Relaxed point defects in Ba3AgTeFO6 (P21/m)

Each is one defect in a periodic cell, named by the atoms that it adds and removes. Nearby atoms may have rearranged, and its site needn't be the most stable one. Unless it was free, the lattice is the bulk crystal's, which may come from another functional.

One F vacancy (Ag8Ba24F7O48Te8, charge +1), loosely relaxed in r2SCAN:
95
Lattice="0 -11.8198 0 12.2485 0 -0.015 3.0425 -5.9099 11.0473" pbc="T T T"
F 2.68 -7.408 0.847
F 2.676 -1.542 0.845
F 9.066 -7.151 0.891
F 9.072 -1.734 0.885
O 6.395 -10.336 1.268
O 12.3 -10.342 1.339
O 6.356 -4.431 1.291
O 12.247 -4.433 1.281
Ba 6.279 -7.38 1.436
Ba 6.283 -1.484 1.435
Ba 12.256 -7.399 1.45
Ba 12.253 -1.473 1.453
Ba 2.944 -10.333 1.607
Ba 2.952 -4.424 1.617
Ba 9.173 -10.337 1.695
Ba 9.136 -4.435 1.671
O 4.765 -11.722 2.995
O 4.765 -8.96 3.007
O 4.759 -5.811 3.044
O 4.764 -3.046 3.05
O 10.859 -11.716 3.246
Te 6.093 -10.342 3.247
O 10.839 -5.805 3.213
O 10.836 -3.068 3.217
Te 12.215 -10.344 3.336
O 10.86 -8.97 3.251
O 1.314 -5.798 3.335
Te 6.093 -4.431 3.278
Te 12.193 -4.435 3.293
O 1.311 -3.068 3.343
Ag 3.09 -13.293 3.44
O 1.335 -11.708 3.385
O 7.469 -11.7 3.43
O 1.334 -8.977 3.391
O 7.466 -8.982 3.439
Ag 3.09 -7.383 3.442
O 7.467 -5.787 3.438
O 7.47 -3.078 3.44
Ag 9.162 -13.307 3.681
Ag 9.161 -7.377 3.684
O 5.743 -10.35 5.127
O 5.76 -4.435 5.156
O 12.106 -4.441 5.207
O 12.123 -10.348 5.261
Ba 6.017 -13.299 5.424
Ba 12.338 -13.29 5.411
Ba 6.017 -7.384 5.425
Ba 12.338 -7.397 5.412
Ba 2.971 -10.341 5.578
Ba 9.224 -10.342 5.572
Ba 3.001 -4.431 5.574
Ba 9.25 -4.432 5.619
O 3.061 -13.222 5.78
O 3.056 -7.466 5.781
O 9.656 -13.154 5.943
O 9.655 -7.524 5.944
Ag 6.156 -10.341 7.376
Ag 6.159 -4.431 7.416
O 7.835 -14.602 7.485
O 7.835 -6.079 7.486
Ag 12.202 -4.431 7.496
O 13.982 -14.689 7.639
O 7.886 -11.893 7.635
Ag 12.166 -10.341 7.641
O 7.884 -8.788 7.635
O 13.978 -5.996 7.637
O 4.44 -14.643 7.675
Te 3.066 -13.287 7.693
O 4.425 -11.916 7.735
O 4.425 -8.765 7.738
Te 3.064 -7.394 7.694
O 4.438 -6.039 7.669
Te 9.225 -13.279 7.802
O 13.931 -11.924 7.775
O 13.932 -8.76 7.782
Te 9.224 -7.402 7.804
O 10.499 -14.721 8.006
O 10.498 -5.961 8.01
O 10.579 -11.943 8.235
O 10.579 -8.738 8.233
Ba 6.105 -13.306 9.345
Ba 6.105 -7.372 9.345
Ba 12.356 -13.509 9.415
Ba 12.357 -7.172 9.414
Ba 3.14 -16.251 9.545
Ba 3.222 -10.341 9.539
Ba 8.937 -16.252 9.592
Ba 8.92 -10.34 9.627
O 3.061 -13.337 9.685
O 3.064 -7.338 9.685
O 8.847 -13.382 9.759
O 8.846 -7.301 9.76
F 6.121 -16.268 10.064
F 6.069 -10.361 10.075
F 12.676 -16.249 10.19

One O vacancy (Ag8Ba24F8O47Te8, charge +2), loosely relaxed in r2SCAN:
95
Lattice="0 -11.8198 0 12.2485 0 -0.015 3.0425 -5.9099 11.0473" pbc="T T T"
F 2.832 -7.315 0.926
F 8.942 -7.33 0.932
F 9.017 -1.235 0.876
F 2.612 -1.131 0.975
O 6.174 -10.373 1.331
O 6.212 -4.475 1.321
O 12.42 -4.482 1.281
Ba 12.176 -1.584 1.311
O 12.419 -10.494 1.384
Ba 12.381 -7.353 1.414
Ba 6.169 -7.401 1.469
Ba 6.204 -1.507 1.461
Ba 3.135 -10.29 1.563
Ba 9.076 -4.555 1.621
Ba 3.022 -4.467 1.649
Ba 9.11 -10.401 1.667
O 10.934 -5.889 3.101
O 10.801 -3.132 3.055
O 11.077 -11.848 3.248
O 4.688 -11.722 3.223
O 4.719 -5.816 3.21
O 4.72 -3.057 3.17
O 7.439 -11.77 3.341
Te 6.097 -10.377 3.322
Te 12.241 -10.345 3.306
O 1.399 -9.059 3.271
O 4.77 -8.98 3.264
Te 6.07 -4.441 3.309
Te 12.205 -4.434 3.267
O 7.5 -9.039 3.358
O 7.426 -5.822 3.409
O 1.375 -5.739 3.444
O 7.459 -3.094 3.357
O 1.266 -2.978 3.358
Ag 9.207 -13.327 3.489
Ag 9.188 -7.399 3.493
Ag 2.977 -13.264 3.56
O 10.892 -9.099 3.566
Ag 3.026 -7.416 3.611
O 12.904 -10.951 4.942
O 6.046 -10.398 5.238
O 5.924 -4.408 5.222
O 11.958 -4.423 5.165
Ba 6.154 -7.372 5.442
Ba 6.128 -13.35 5.456
Ba 12.159 -7.196 5.511
Ba 12.136 -13.481 5.552
Ba 8.937 -10.337 5.629
Ba 3.105 -4.431 5.593
Ba 9.063 -4.414 5.576
Ba 3.243 -10.321 5.698
O 3.294 -13.213 5.837
O 9.269 -13.194 5.781
O 9.256 -7.266 5.779
O 3.394 -7.293 5.871
Ag 12.194 -10.359 7.149
O 13.926 -8.742 7.503
Ag 12.22 -4.437 7.542
O 13.927 -14.654 7.568
O 7.83 -14.649 7.605
Ag 6.071 -10.346 7.625
O 7.79 -8.713 7.6
O 13.925 -6.016 7.6
Ag 6.073 -4.479 7.551
O 10.554 -14.638 7.721
Te 3.045 -13.293 7.743
Te 9.186 -13.274 7.694
O 7.808 -11.914 7.707
O 13.928 -11.927 7.685
O 10.518 -8.799 7.653
Te 9.188 -7.383 7.686
O 7.859 -5.986 7.747
O 10.543 -11.895 7.795
Te 3.045 -7.38 7.751
O 10.594 -6.059 7.795
O 4.386 -14.679 7.863
O 4.381 -8.765 7.946
O 4.392 -11.921 7.963
O 4.378 -6.011 8.052
Ba 6.179 -13.358 9.392
Ba 12.241 -13.278 9.394
Ba 12.225 -7.523 9.355
Ba 6.187 -7.402 9.45
Ba 9.203 -16.219 9.542
Ba 2.864 -16.228 9.559
Ba 2.86 -10.341 9.57
Ba 9.163 -10.321 9.564
O 2.867 -13.354 9.748
O 9.124 -13.317 9.685
O 9.16 -7.464 9.677
O 2.75 -7.445 9.721
F 6.525 -16.037 10.127
F 12.337 -10.248 10.086
F 12.378 -16.006 10.186
F 6.494 -10.066 10.192

One O vacancy (Ag8Ba24F8O47Te8, charge +1, atomic moments summing to 0.8 μB), loosely relaxed in r2SCAN:
95
Lattice="0 -11.8198 0 12.2485 0 -0.015 3.0425 -5.9099 11.0473" pbc="T T T"
F 2.851 -7.271 0.904
F 8.919 -7.29 0.911
F 8.979 -1.254 0.855
F 2.635 -1.139 0.961
O 12.193 -10.304 1.237
O 6.183 -10.378 1.326
O 6.215 -4.47 1.32
O 12.432 -4.467 1.287
Ba 12.188 -1.552 1.348
Ba 12.383 -7.441 1.445
Ba 6.182 -7.408 1.465
Ba 6.205 -1.498 1.458
Ba 3.133 -10.292 1.576
Ba 9.085 -4.555 1.616
Ba 9.214 -10.406 1.679
Ba 3.013 -4.477 1.654
O 10.932 -5.905 3.081
O 10.797 -3.15 3.058
O 4.706 -11.722 3.226
O 4.727 -5.826 3.204
O 4.719 -3.062 3.18
O 11.005 -11.892 3.257
O 7.45 -11.774 3.342
Te 6.119 -10.376 3.314
Te 12.344 -10.447 3.285
O 1.477 -9.032 3.276
O 4.804 -8.972 3.25
O 7.531 -9.041 3.346
Te 6.072 -4.446 3.308
Te 12.202 -4.447 3.268
O 7.437 -5.822 3.407
O 7.457 -3.092 3.363
O 1.265 -2.989 3.388
Ag 9.203 -13.342 3.49
Ag 2.956 -13.238 3.545
Ag 9.237 -7.444 3.476
O 1.375 -5.743 3.457
O 10.994 -9.158 3.563
Ag 3.048 -7.409 3.612
O 12.735 -10.794 5.131
O 6.067 -10.385 5.229
O 5.929 -4.418 5.22
O 11.931 -4.445 5.162
Ba 6.171 -7.395 5.435
Ba 12.126 -13.425 5.533
Ba 6.109 -13.329 5.456
Ba 12.185 -7.3 5.457
Ba 9.026 -10.351 5.594
Ba 3.095 -4.429 5.595
Ba 9.083 -4.427 5.575
Ba 3.172 -10.307 5.683
O 3.27 -13.192 5.824
O 9.261 -13.183 5.798
O 9.267 -7.282 5.771
O 3.422 -7.29 5.888
Ag 12.176 -10.346 7.27
O 13.946 -8.733 7.515
Ag 6.066 -4.485 7.546
Ag 12.224 -4.448 7.495
O 7.819 -14.657 7.596
O 13.916 -14.64 7.55
Ag 6.069 -10.345 7.595
O 7.795 -8.719 7.591
O 13.938 -6.018 7.595
O 10.543 -14.645 7.717
Te 3.044 -13.286 7.734
Te 9.171 -13.282 7.707
O 7.799 -11.919 7.726
O 13.932 -11.923 7.707
O 10.512 -8.791 7.684
Te 9.185 -7.381 7.681
O 7.852 -5.988 7.722
O 4.379 -14.679 7.82
O 10.525 -11.909 7.838
Te 3.063 -7.376 7.768
O 10.582 -6.053 7.794
O 4.397 -11.921 7.951
O 4.393 -8.765 7.968
O 4.388 -6.007 8.081
Ba 12.235 -7.489 9.345
Ba 6.16 -13.371 9.383
Ba 12.242 -13.302 9.386
Ba 6.194 -7.398 9.45
Ba 2.841 -16.219 9.566
Ba 9.212 -16.231 9.554
Ba 2.882 -10.344 9.581
Ba 9.14 -10.321 9.565
O 2.884 -13.368 9.733
O 9.102 -13.35 9.698
O 9.136 -7.453 9.677
O 2.749 -7.443 9.736
F 6.536 -16.029 10.128
F 12.349 -10.219 10.088
F 12.292 -16.03 10.158
F 6.487 -10.051 10.198

One Ag vacancy (Ag7Ba24F8O48Te8, charge -1), loosely relaxed in r2SCAN:
95
Lattice="0 -11.8198 0 12.2485 0 -0.015 3.0425 -5.9099 11.0473" pbc="T T T"
F 8.983 -7.355 0.872
F 2.699 -7.333 0.896
F 2.698 -1.554 0.896
F 8.978 -1.588 0.879
O 6.369 -10.34 1.279
O 12.307 -10.341 1.328
O 6.333 -4.432 1.293
O 12.372 -4.431 1.329
Ba 6.24 -7.375 1.426
Ba 6.243 -1.497 1.427
Ba 12.277 -7.379 1.476
Ba 12.274 -1.49 1.476
Ba 2.955 -10.339 1.606
Ba 2.954 -4.431 1.617
Ba 9.125 -4.426 1.64
Ba 9.138 -10.333 1.681
O 4.737 -11.724 2.986
O 4.735 -8.96 2.992
O 4.736 -5.809 3.062
O 4.736 -3.056 3.068
O 10.868 -11.711 3.239
O 10.871 -8.968 3.243
O 10.851 -5.803 3.164
O 10.852 -3.06 3.172
Te 6.058 -10.341 3.257
Te 12.227 -10.341 3.33
Te 6.07 -4.433 3.281
Te 12.201 -4.432 3.335
O 1.343 -11.713 3.371
O 7.424 -11.707 3.429
O 1.346 -8.972 3.374
O 7.421 -8.973 3.436
O 1.321 -5.796 3.449
O 7.442 -5.793 3.431
O 7.44 -3.071 3.438
Ag 9.167 -13.28 3.516
Ag 9.168 -7.396 3.514
O 1.321 -3.068 3.454
Ag 3.081 -13.283 3.561
Ag 3.081 -7.395 3.563
O 5.703 -10.348 5.138
O 12.144 -10.345 5.231
O 5.791 -4.439 5.179
O 11.986 -4.438 5.234
Ba 6.136 -13.267 5.449
Ba 12.23 -13.242 5.511
Ba 6.138 -7.418 5.45
Ba 12.23 -7.445 5.513
Ba 2.887 -10.34 5.64
Ba 3.015 -4.431 5.599
Ba 9.189 -4.433 5.567
Ba 9.391 -10.339 5.663
O 9.4 -13.39 5.803
O 9.398 -7.306 5.801
O 3.383 -13.348 5.862
O 3.388 -7.334 5.862
Ag 6.094 -10.343 7.432
Ag 6.089 -4.434 7.485
Ag 12.225 -4.43 7.548
O 13.953 -14.652 7.61
O 7.809 -11.963 7.56
O 13.994 -11.94 7.564
O 7.814 -8.729 7.566
O 13.991 -8.739 7.564
O 13.957 -6.03 7.604
O 7.865 -14.69 7.66
Te 9.207 -13.298 7.706
Te 9.208 -7.389 7.705
O 7.86 -6.003 7.652
Te 3.092 -13.303 7.761
O 10.519 -11.899 7.76
O 10.525 -8.78 7.765
Te 3.093 -7.38 7.76
O 10.585 -14.635 7.913
O 10.579 -6.044 7.899
O 4.412 -14.693 8.005
O 4.444 -11.935 7.956
O 4.443 -8.751 7.954
O 4.414 -5.993 8.01
Ba 12.283 -13.106 9.334
Ba 12.283 -7.555 9.339
Ba 6.204 -13.298 9.409
Ba 6.204 -7.394 9.41
Ba 2.897 -10.337 9.547
Ba 9.152 -10.339 9.523
Ba 2.865 -16.253 9.604
Ba 9.185 -16.254 9.575
O 9.049 -13.227 9.704
O 2.833 -7.41 9.75
O 9.05 -7.445 9.703
O 2.833 -13.271 9.751
F 6.491 -16.251 10.135
F 12.427 -10.351 10.118
F 6.478 -10.341 10.127
F 12.421 -16.327 10.176

One Ba vacancy (Ag8Ba23F8O48Te8, charge -2), loosely relaxed in r2SCAN:
95
Lattice="0 -11.8198 0 12.2485 0 -0.015 3.0425 -5.9099 11.0473" pbc="T T T"
F 2.7 -6.979 0.806
F 2.696 -1.9 0.805
F 8.867 -7.351 0.901
F 8.869 -1.555 0.899
O 6.369 -10.348 1.348
O 12.218 -10.345 1.327
O 6.232 -4.435 1.313
O 12.444 -4.431 1.289
Ba 12.373 -7.449 1.449
Ba 12.37 -1.426 1.45
Ba 6.17 -7.429 1.489
Ba 6.172 -1.447 1.49
Ba 9.183 -10.334 1.626
Ba 2.975 -4.437 1.609
Ba 9.095 -4.427 1.611
O 10.864 -5.812 3.041
O 10.866 -3.054 3.053
O 10.828 -11.722 3.201
O 10.831 -8.963 3.207
O 4.721 -5.818 3.171
O 4.715 -3.056 3.174
Ag 3.06 -13.165 3.295
O 4.872 -11.757 3.289
Te 6.16 -10.344 3.321
Te 12.196 -10.344 3.297
O 4.864 -8.939 3.287
Ag 3.06 -7.522 3.299
Te 6.063 -4.433 3.304
Te 12.2 -4.434 3.268
O 7.561 -11.696 3.409
O 7.552 -8.981 3.407
O 7.437 -5.793 3.411
O 7.431 -3.067 3.414
O 1.26 -11.738 3.473
O 1.263 -8.953 3.477
O 1.318 -5.8 3.45
O 1.32 -3.072 3.459
Ag 9.199 -13.343 3.626
Ag 9.201 -7.342 3.626
O 6.065 -10.345 5.242
O 11.983 -10.35 5.224
O 5.861 -4.438 5.204
O 11.897 -4.444 5.17
Ba 3.076 -10.341 5.267
Ba 6.041 -13.266 5.438
Ba 12.324 -13.276 5.427
Ba 6.04 -7.423 5.436
Ba 12.324 -7.413 5.425
Ba 9.169 -10.344 5.548
Ba 3.045 -4.43 5.517
Ba 9.165 -4.433 5.615
O 3.178 -13.24 5.732
O 3.177 -7.433 5.734
O 9.606 -13.339 5.936
O 9.606 -7.348 5.936
Ag 6.122 -10.343 7.519
Ag 12.196 -10.341 7.518
Ag 6.131 -4.432 7.468
Ag 12.18 -4.431 7.487
O 7.86 -14.676 7.6
O 13.956 -14.664 7.565
Te 3.072 -13.295 7.645
O 7.864 -11.96 7.593
O 13.963 -11.93 7.644
O 7.867 -8.733 7.594
O 13.961 -8.749 7.645
Te 3.072 -7.386 7.648
O 7.855 -6.018 7.598
O 13.957 -6.016 7.568
O 4.418 -14.673 7.697
O 4.417 -6.007 7.702
Te 9.226 -13.318 7.817
O 4.452 -11.955 7.784
O 4.453 -8.725 7.781
Te 9.224 -7.371 7.818
O 10.526 -14.71 8.136
O 10.555 -11.945 8.097
O 10.559 -8.738 8.101
O 10.521 -5.974 8.133
Ba 6.108 -13.373 9.387
Ba 12.389 -13.334 9.425
Ba 6.107 -7.315 9.389
Ba 12.387 -7.343 9.425
Ba 3.075 -10.337 9.516
Ba 3.142 -16.246 9.58
Ba 8.991 -10.34 9.607
Ba 8.895 -16.251 9.692
O 3 -13.347 9.66
O 2.999 -7.329 9.662
O 8.858 -13.304 9.788
O 8.856 -7.378 9.788
F 6.131 -16.251 10.003
F 12.728 -16.261 10.133
F 12.683 -10.362 10.145
F 6.264 -10.341 10.064

One Te vacancy (Ag8Ba24F8O48Te7, charge -6), loosely relaxed in r2SCAN:
95
Lattice="0 -11.8198 0 12.2485 0 -0.015 3.0425 -5.9099 11.0473" pbc="T T T"
F 2.389 -6.899 0.744
F 9.194 -7.08 0.813
F 2.416 -1.884 0.772
F 9.197 -1.747 0.823
O 12.204 -10.355 0.87
O 6.888 -10.336 1.22
O 6.633 -4.414 1.283
Ba 6.545 -7.402 1.387
O 12.233 -4.418 1.393
Ba 6.542 -1.483 1.388
Ba 2.785 -4.408 1.6
Ba 9.33 -4.426 1.635
Ba 12.211 -7.648 1.688
Ba 12.205 -1.222 1.699
Ba 2.504 -10.35 1.752
Ba 9.63 -10.346 1.779
O 4.823 -11.693 2.384
O 4.82 -8.999 2.411
O 4.823 -5.815 2.715
O 4.829 -3.045 2.772
Te 6.042 -10.35 3.037
Te 6.089 -4.441 3.199
Ag 3.302 -7.354 3.334
Ag 3.304 -13.305 3.355
O 10.602 -11.939 3.444
O 1.611 -8.705 3.434
O 10.61 -8.749 3.437
O 10.839 -5.778 3.353
Te 12.2 -4.432 3.406
O 10.834 -3.092 3.376
O 1.601 -11.969 3.45
O 1.319 -5.769 3.465
O 1.317 -3.091 3.483
O 7.274 -11.74 3.565
O 7.274 -8.968 3.587
O 7.427 -5.795 3.563
O 7.432 -3.102 3.608
Ag 9.043 -13.366 3.684
Ag 9.047 -7.331 3.675
O 5.276 -10.373 4.835
O 5.476 -4.484 5.009
Ba 12.319 -12.992 5.261
Ba 12.323 -7.693 5.252
O 12.097 -4.45 5.345
Ba 2.585 -10.336 5.406
Ba 9.63 -10.34 5.371
Ba 6.023 -13.246 5.477
Ba 6.018 -7.438 5.472
Ba 2.8 -4.435 5.573
O 12.142 -10.341 5.682
Ba 9.386 -4.431 5.671
O 3.268 -13.292 5.764
O 3.255 -7.392 5.757
O 9.581 -13.3 6.075
O 9.583 -7.354 6.069
Ag 6.182 -10.345 6.981
Ag 6.155 -4.435 7.218
O 7.808 -14.699 7.634
O 14.018 -14.661 7.58
O 14.018 -6.033 7.592
Ag 12.158 -4.445 7.601
O 4.508 -14.678 7.707
Te 3.158 -13.294 7.662
O 7.751 -11.988 7.727
O 14.061 -11.932 7.681
O 14.055 -8.76 7.675
O 7.753 -8.698 7.702
Te 3.156 -7.402 7.656
O 4.51 -6.023 7.705
O 7.81 -5.985 7.651
O 4.555 -11.954 7.783
Ag 12.115 -10.358 7.805
O 4.547 -8.747 7.763
Te 9.15 -13.329 7.919
Te 9.152 -7.359 7.914
O 10.454 -14.725 8.248
O 10.436 -8.723 8.342
O 10.459 -5.972 8.27
O 10.437 -11.974 8.372
Ba 6.051 -13.389 9.439
Ba 12.464 -13.379 9.362
Ba 6.05 -7.326 9.432
Ba 12.464 -7.344 9.361
Ba 3.09 -16.256 9.475
O 3.08 -13.34 9.641
Ba 3.204 -10.342 9.559
Ba 8.81 -10.337 9.641
O 3.087 -7.362 9.637
Ba 8.889 -16.256 9.795
O 8.717 -13.389 9.882
O 8.719 -7.321 9.879
F 6.121 -10.283 10.048
F 6.131 -16.238 10.117
F 12.629 -16.208 10.09
F 12.801 -10.302 10.132

One Te vacancy (Ag8Ba24F8O48Te7, charge -5, atomic moments summing to 1 μB), loosely relaxed in r2SCAN:
95
Lattice="0 -11.8198 0 12.2485 0 -0.015 3.0425 -5.9099 11.0473" pbc="T T T"
F 9.148 -7.103 0.833
F 2.442 -6.933 0.76
F 2.468 -1.83 0.798
F 9.154 -1.714 0.844
O 12.206 -10.359 0.874
O 6.785 -10.334 1.237
O 6.581 -4.411 1.29
Ba 6.481 -7.41 1.39
O 12.22 -4.414 1.394
Ba 6.479 -1.474 1.392
Ba 2.793 -4.404 1.585
Ba 9.302 -4.425 1.622
Ba 2.539 -10.352 1.741
Ba 12.215 -7.656 1.659
Ba 12.207 -1.218 1.673
Ba 9.587 -10.35 1.766
O 4.809 -11.708 2.553
O 4.809 -8.982 2.586
O 4.8 -5.814 2.769
O 4.807 -3.042 2.829
Te 6.069 -10.351 3.101
Te 6.088 -4.44 3.215
Ag 3.25 -7.337 3.331
O 10.824 -5.788 3.342
Ag 3.249 -13.328 3.358
O 1.607 -11.966 3.446
O 10.603 -11.94 3.438
O 10.608 -8.751 3.432
O 1.614 -8.71 3.423
O 1.317 -5.774 3.442
Te 12.191 -4.433 3.396
O 10.812 -3.089 3.374
O 7.35 -11.74 3.543
O 7.438 -5.801 3.535
O 1.31 -3.083 3.463
O 7.354 -8.975 3.566
Ag 9.072 -7.328 3.635
O 7.445 -3.095 3.578
Ag 9.068 -13.366 3.653
O 5.386 -10.375 4.916
O 5.531 -4.482 5.036
Ba 12.324 -12.994 5.285
Ba 12.327 -7.691 5.277
O 12.104 -4.456 5.324
Ba 2.62 -10.336 5.415
Ba 9.625 -10.336 5.405
Ba 6.034 -13.241 5.481
Ba 6.031 -7.447 5.476
Ba 2.825 -4.437 5.577
O 12.157 -10.341 5.664
O 3.25 -7.386 5.746
Ba 9.379 -4.431 5.674
O 3.261 -13.289 5.75
O 9.57 -13.259 6.048
O 9.567 -7.374 6.036
Ag 6.199 -10.349 7.069
Ag 6.15 -4.437 7.268
O 7.815 -14.693 7.595
O 14.007 -14.659 7.568
Te 3.149 -7.4 7.65
O 7.82 -5.985 7.626
O 14.008 -6.038 7.588
Ag 12.175 -4.45 7.589
O 4.495 -14.684 7.695
Te 3.15 -13.299 7.654
O 7.755 -11.989 7.738
O 14.056 -11.933 7.669
O 14.052 -8.761 7.655
O 4.537 -8.744 7.747
O 7.755 -8.693 7.698
O 4.5 -6.02 7.702
O 4.545 -11.961 7.773
Ag 12.12 -10.369 7.789
Te 9.156 -13.325 7.899
Te 9.157 -7.362 7.89
O 10.468 -14.72 8.186
O 10.478 -5.983 8.215
O 10.439 -8.732 8.304
O 10.442 -11.973 8.361
Ba 6.054 -13.398 9.425
Ba 12.455 -13.382 9.368
Ba 12.455 -7.363 9.363
Ba 6.054 -7.328 9.422
Ba 3.07 -16.256 9.473
Ba 3.191 -10.342 9.545
O 3.074 -13.343 9.636
Ba 8.822 -10.334 9.634
O 3.081 -7.37 9.633
Ba 8.929 -16.257 9.745
O 8.734 -13.417 9.864
O 8.742 -7.311 9.861
F 6.109 -10.264 10.045
F 6.168 -16.233 10.126
F 12.595 -16.191 10.105
F 12.79 -10.275 10.129

One interstitial F atom (Ag8Ba24F9O48Te8, charge -1), loosely relaxed in r2SCAN:
97
Lattice="0 -11.8198 0 12.2485 0 -0.015 3.0425 -5.9099 11.0473" pbc="T T T"
F 10.456 -0.121 0.064
F 8.478 -2.053 0.828
F 2.789 -7.168 0.88
F 8.879 -7.224 0.894
F 2.903 -1.245 0.901
O 6.177 -10.323 1.339
O 6.207 -4.471 1.343
O 12.437 -4.479 1.304
O 12.577 -10.312 1.352
Ba 12.331 -7.338 1.448
Ba 6.044 -1.559 1.447
Ba 12.36 -1.395 1.398
Ba 6.216 -7.447 1.467
Ba 9.132 -10.354 1.585
Ba 9.075 -4.523 1.616
Ba 3.048 -10.348 1.677
Ba 2.993 -4.462 1.667
O 10.879 -8.939 2.995
O 10.852 -3.025 3.012
O 4.735 -5.894 3.13
O 4.737 -11.757 3.21
O 10.935 -11.684 3.183
O 10.873 -5.78 3.178
O 7.46 -11.788 3.273
Te 6.113 -10.405 3.32
Te 12.244 -10.277 3.306
O 4.771 -9.017 3.304
Te 6.067 -4.512 3.336
Te 12.196 -4.386 3.289
O 4.702 -3.145 3.25
Ag 9.191 -13.318 3.393
O 7.482 -9.039 3.431
O 7.436 -5.88 3.395
O 1.307 -3.009 3.379
O 1.337 -8.883 3.451
Ag 3.061 -7.397 3.512
O 1.329 -5.723 3.512
O 7.426 -3.156 3.502
Ag 3.032 -13.315 3.581
O 1.386 -11.606 3.576
Ag 9.217 -7.435 3.594
O 6.026 -10.503 5.228
O 11.923 -10.143 5.19
O 5.855 -4.597 5.238
O 11.933 -4.27 5.188
Ba 6.18 -13.33 5.438
Ba 12.165 -13.29 5.425
Ba 6.074 -7.452 5.446
Ba 12.323 -7.344 5.477
Ba 3.129 -10.394 5.585
Ba 9.17 -10.312 5.584
Ba 3.078 -4.426 5.615
Ba 9.152 -4.427 5.558
O 9.237 -13.12 5.757
O 3.208 -7.225 5.815
O 3.409 -13.341 5.87
O 9.573 -7.205 5.867
Ag 12.27 -10.357 7.44
O 7.814 -8.642 7.473
Ag 6.122 -4.463 7.536
Ag 12.217 -4.495 7.505
O 13.937 -14.68 7.58
O 7.833 -14.638 7.564
O 10.559 -14.596 7.64
O 14.005 -11.948 7.554
Ag 6.12 -10.375 7.559
O 14.076 -8.844 7.559
O 4.556 -8.706 7.61
Te 9.184 -13.26 7.67
O 7.794 -11.916 7.747
Te 3.125 -7.411 7.715
O 7.964 -5.92 7.674
Te 3.083 -13.344 7.76
O 10.505 -11.857 7.809
Te 9.247 -7.364 7.754
O 13.923 -6.127 7.768
O 10.491 -8.835 7.866
O 4.384 -5.961 7.927
O 4.391 -14.744 7.98
O 4.454 -11.992 7.983
O 10.667 -6.102 8.104
Ba 6.199 -13.42 9.406
Ba 12.249 -13.218 9.359
Ba 6.184 -7.359 9.368
Ba 12.363 -7.635 9.466
Ba 2.821 -16.303 9.644
Ba 9.235 -16.192 9.591
Ba 3.062 -10.367 9.575
Ba 9.059 -10.319 9.585
O 2.819 -13.328 9.741
O 9.118 -13.337 9.671
O 3.138 -7.621 9.668
O 8.944 -7.485 9.719
F 11.934 -15.702 10.145
F 12.607 -10.439 10.097
F 6.52 -16.074 10.193
F 6.362 -10.033 10.181

One interstitial O atom (Ag8Ba24F8O49Te8, charge -2), loosely relaxed in r2SCAN:
97
Lattice="0 -11.8198 0 12.2485 0 -0.015 3.0425 -5.9099 11.0473" pbc="T T T"
O 10.488 -0.114 0.022
F 8.339 -2.175 0.766
F 2.706 -7.125 0.854
F 8.947 -7.125 0.898
F 2.984 -1.231 0.89
O 6.213 -4.472 1.344
O 12.392 -4.471 1.313
Ba 12.257 -1.337 1.328
O 0.424 -10.333 1.433
O 6.087 -10.341 1.352
Ba 12.287 -7.32 1.443
Ba 5.957 -1.569 1.431
Ba 9.165 -10.513 1.518
Ba 6.309 -7.494 1.468
Ba 9.08 -4.506 1.621
Ba 3.085 -10.348 1.708
Ba 2.969 -4.468 1.668
O 10.855 -8.99 2.912
O 10.832 -3.011 3.045
O 4.751 -5.941 3.051
O 7.437 -11.859 3.195
O 10.874 -5.757 3.237
O 4.728 -11.778 3.291
O 11.014 -11.71 3.277
Te 6.133 -10.444 3.331
Te 12.261 -10.245 3.345
Te 6.063 -4.549 3.325
Te 12.196 -4.357 3.301
O 4.685 -3.187 3.262
Ag 9.182 -13.317 3.395
O 4.79 -9.05 3.401
O 7.497 -9.078 3.412
O 7.451 -5.904 3.38
O 1.296 -2.979 3.368
O 1.284 -8.784 3.46
Ag 3.073 -7.403 3.473
O 1.332 -5.688 3.518
O 7.411 -3.191 3.535
Ag 2.998 -13.307 3.559
Ag 9.25 -7.485 3.588
O 1.447 -11.5 3.714
O 6.143 -10.569 5.24
O 11.873 -10.024 5.207
O 5.819 -4.677 5.219
O 11.97 -4.235 5.21
Ba 6.156 -13.355 5.429
Ba 12.18 -13.267 5.426
Ba 6.085 -7.465 5.434
Ba 12.353 -7.307 5.515
Ba 3.191 -10.414 5.611
Ba 9.158 -10.31 5.585
Ba 3.07 -4.448 5.644
Ba 9.178 -4.413 5.551
O 9.188 -13.091 5.763
O 3.193 -7.253 5.772
O 3.347 -13.38 5.864
O 9.586 -7.167 5.856
Ag 12.279 -10.319 7.434
O 7.814 -8.609 7.439
O 4.611 -8.712 7.518
Ag 6.126 -4.452 7.508
O 13.934 -14.716 7.628
O 7.812 -14.614 7.578
O 10.535 -14.587 7.602
O 13.975 -11.983 7.554
Ag 6.141 -10.374 7.574
O 14.132 -8.878 7.578
Ag 12.218 -4.484 7.574
Te 9.175 -13.24 7.677
Te 3.166 -7.429 7.673
Te 9.254 -7.344 7.74
O 13.955 -6.154 7.732
O 7.968 -5.896 7.652
Te 3.071 -13.366 7.761
O 7.795 -11.891 7.801
O 10.51 -11.849 7.805
O 4.417 -14.724 7.946
O 4.427 -11.983 7.932
O 10.474 -8.823 7.852
O 4.409 -5.965 7.86
O 10.668 -6.082 8.109
Ba 6.17 -7.366 9.346
Ba 6.171 -13.404 9.401
Ba 12.236 -13.206 9.362
Ba 12.423 -7.578 9.52
Ba 9.206 -16.187 9.583
Ba 3.06 -10.383 9.567
Ba 9.096 -10.296 9.6
O 3.267 -7.666 9.617
Ba 2.821 -16.384 9.703
O 2.842 -13.317 9.738
O 9.119 -13.339 9.679
O 8.913 -7.463 9.692
F 12.639 -10.465 10.103
F 6.485 -16.057 10.198
F 11.675 -15.536 10.219
F 6.385 -10.027 10.188
